Relaxed surfaces of ZnReCl6 (P-31c)

Miller indices refer to the conventional cell with roughly a = 6.1 Å, c = 11.5 Å. A slab's termination, or an adsorbate's site, needn't be the most stable one. Unless it was free, the lattice is the bulk crystal's, which may come from another functional.

A (0001) slab (24 Cl, 4 Re and 4 Zn atoms), relaxed in r2SCAN+rVV10:
32
Lattice="6.1262 0 0 0 10.6027 0 0 0 22.9662" pbc="T T F"
Cl 0.897 1.825 7.256
Cl 4.199 3.609 7.252
Cl 1.029 5.166 7.257
Cl 3.961 7.126 7.256
Cl 1.136 8.91 7.252
Cl 4.092 10.467 7.257
Re 0 3.532 8.618
Zn 3.063 5.296 8.614
Re 3.063 8.833 8.618
Zn 0 10.597 8.614
Cl 5.222 1.826 9.973
Cl 1.932 3.602 9.976
Cl 5.101 5.171 9.972
Cl 2.159 7.127 9.973
Cl 4.995 8.904 9.976
Cl 2.038 10.473 9.972
Cl 4.086 0.13 12.994
Cl 1.129 1.699 12.99
Cl 3.964 3.476 12.993
Cl 1.023 5.431 12.994
Cl 4.192 7 12.99
Cl 0.901 8.777 12.993
Re 3.061 1.769 14.348
Re 6.124 7.071 14.348
Zn 6.123 0.006 14.352
Zn 3.06 5.307 14.352
Cl 2.032 0.136 15.709
Cl 4.988 1.693 15.714
Cl 2.163 3.476 15.71
Cl 5.095 5.437 15.709
Cl 1.925 6.994 15.714
Cl 5.226 8.777 15.71

A (11-26) slab (96 Cl, 16 Re and 16 Zn atoms), relaxed in r2SCAN+rVV10:
128
Lattice="10.6027 0 0 0 21.6532 0 0 0 29.2462" pbc="T T F"
Cl 5.66 9.518 7.102
Cl 10.246 20.344 7.103
Cl 9.04 9.494 7.521
Cl 6.866 20.322 7.519
Cl 5.167 1.716 8.739
Cl 0.134 12.54 8.741
Cl 8.823 1.196 8.755
Cl 1.788 1.632 8.797
Cl 7.082 12.022 8.756
Cl 3.513 12.457 8.798
Re 7.029 9.579 8.904
Re 8.876 20.405 8.903
Cl 7.03 7.322 9.158
Cl 8.874 18.148 9.158
Zn 10.176 10.378 9.282
Zn 5.729 21.207 9.279
Cl 1.632 10.069 10.293
Cl 3.67 20.896 10.29
Zn 10.485 1.483 10.412
Re 3.465 1.649 10.432
Zn 5.419 12.309 10.412
Re 1.837 12.475 10.433
Cl 10.421 3.949 10.462
Cl 3.506 3.984 10.461
Cl 5.295 9.873 10.47
Cl 1.795 14.81 10.461
Cl 5.483 14.775 10.462
Cl 0.006 20.7 10.471
Cl 7.097 4.069 10.571
Cl 8.807 14.895 10.571
Cl 8.611 9.802 10.79
Cl 7.293 20.63 10.788
Cl 1.793 1.503 12.051
Cl 5.099 1.686 12.146
Cl 8.892 6.45 12.071
Cl 5.157 6.586 12.122
Cl 3.509 12.331 12.053
Cl 0.202 12.512 12.147
Cl 7.012 17.277 12.071
Cl 0.144 17.412 12.123
Re 8.821 4.09 12.185
Zn 5.291 4.154 12.192
Cl 1.81 6.684 12.167
Re 7.083 14.917 12.186
Zn 0.01 14.981 12.192
Cl 3.491 17.511 12.167
Cl 8.909 1.735 12.295
Cl 6.995 12.562 12.296
Cl 3.575 9.083 13.675
Cl 10.446 9.152 13.743
Cl 1.726 19.91 13.676
Cl 5.458 19.978 13.743
Cl 7.116 4.126 13.824
Re 3.511 6.727 13.806
Zn 10.569 6.696 13.8
Cl 7.088 9.263 13.827
Cl 8.788 14.952 13.825
Zn 5.335 17.522 13.801
Re 1.79 17.553 13.806
Cl 8.816 20.089 13.827
Cl 10.468 4.242 13.87
Cl 3.597 4.364 13.94
Cl 5.435 15.068 13.87
Cl 1.704 15.19 13.941
Cl 7.005 0.835 15.306
Cl 8.899 11.662 15.305
Cl 0.134 0.957 15.376
Cl 3.487 1.073 15.422
Cl 1.786 6.763 15.419
Zn 5.267 9.33 15.445
Re 8.812 9.299 15.44
Cl 5.167 11.784 15.376
Cl 1.815 11.9 15.422
Cl 3.515 17.59 15.419
Re 7.092 20.126 15.44
Zn 0.034 20.156 15.446
Cl 5.144 6.874 15.503
Cl 0.157 17.7 15.503
Cl 8.877 6.943 15.57
Cl 7.028 17.769 15.571
Cl 1.693 3.464 16.951
Cl 3.608 14.291 16.951
Zn 5.312 1.045 17.054
Re 1.781 1.109 17.061
Cl 5.503 3.513 17.1
Cl 7.112 9.342 17.079
Cl 10.458 9.44 17.123
Re 3.52 11.935 17.061
Zn 10.592 11.872 17.054
Cl 10.4 14.34 17.099
Cl 8.792 20.168 17.079
Cl 5.446 20.266 17.124
Cl 8.81 3.696 17.195
Cl 3.591 9.575 17.175
Cl 7.093 14.522 17.194
Cl 1.711 20.402 17.176
Cl 3.31 6.222 18.458
Cl 1.992 17.05 18.456
Cl 3.505 1.131 18.675
Cl 1.796 11.957 18.675
Cl 7.097 1.215 18.786
Cl 0.182 1.25 18.784
Re 7.138 3.55 18.814
Zn 0.118 3.716 18.834
Cl 10.596 6.152 18.776
Cl 8.808 12.043 18.785
Cl 5.119 12.077 18.784
Re 8.766 14.377 18.813
Zn 5.183 14.544 18.834
Cl 5.308 16.979 18.776
Cl 6.932 5.956 18.956
Cl 8.971 16.784 18.953
Zn 4.874 5.645 19.968
Zn 0.426 16.474 19.965
Cl 1.729 8.704 20.088
Cl 3.572 19.531 20.089
Re 1.726 6.447 20.343
Re 3.574 17.274 20.342
Cl 8.815 3.567 20.449
Cl 7.089 14.395 20.448
Cl 5.436 3.483 20.507
Cl 1.779 4.003 20.491
Cl 10.468 14.312 20.505
Cl 3.521 14.83 20.49
Cl 3.737 6.531 21.727
Cl 1.563 17.358 21.725
Cl 0.357 6.508 22.144
Cl 4.942 17.334 22.144
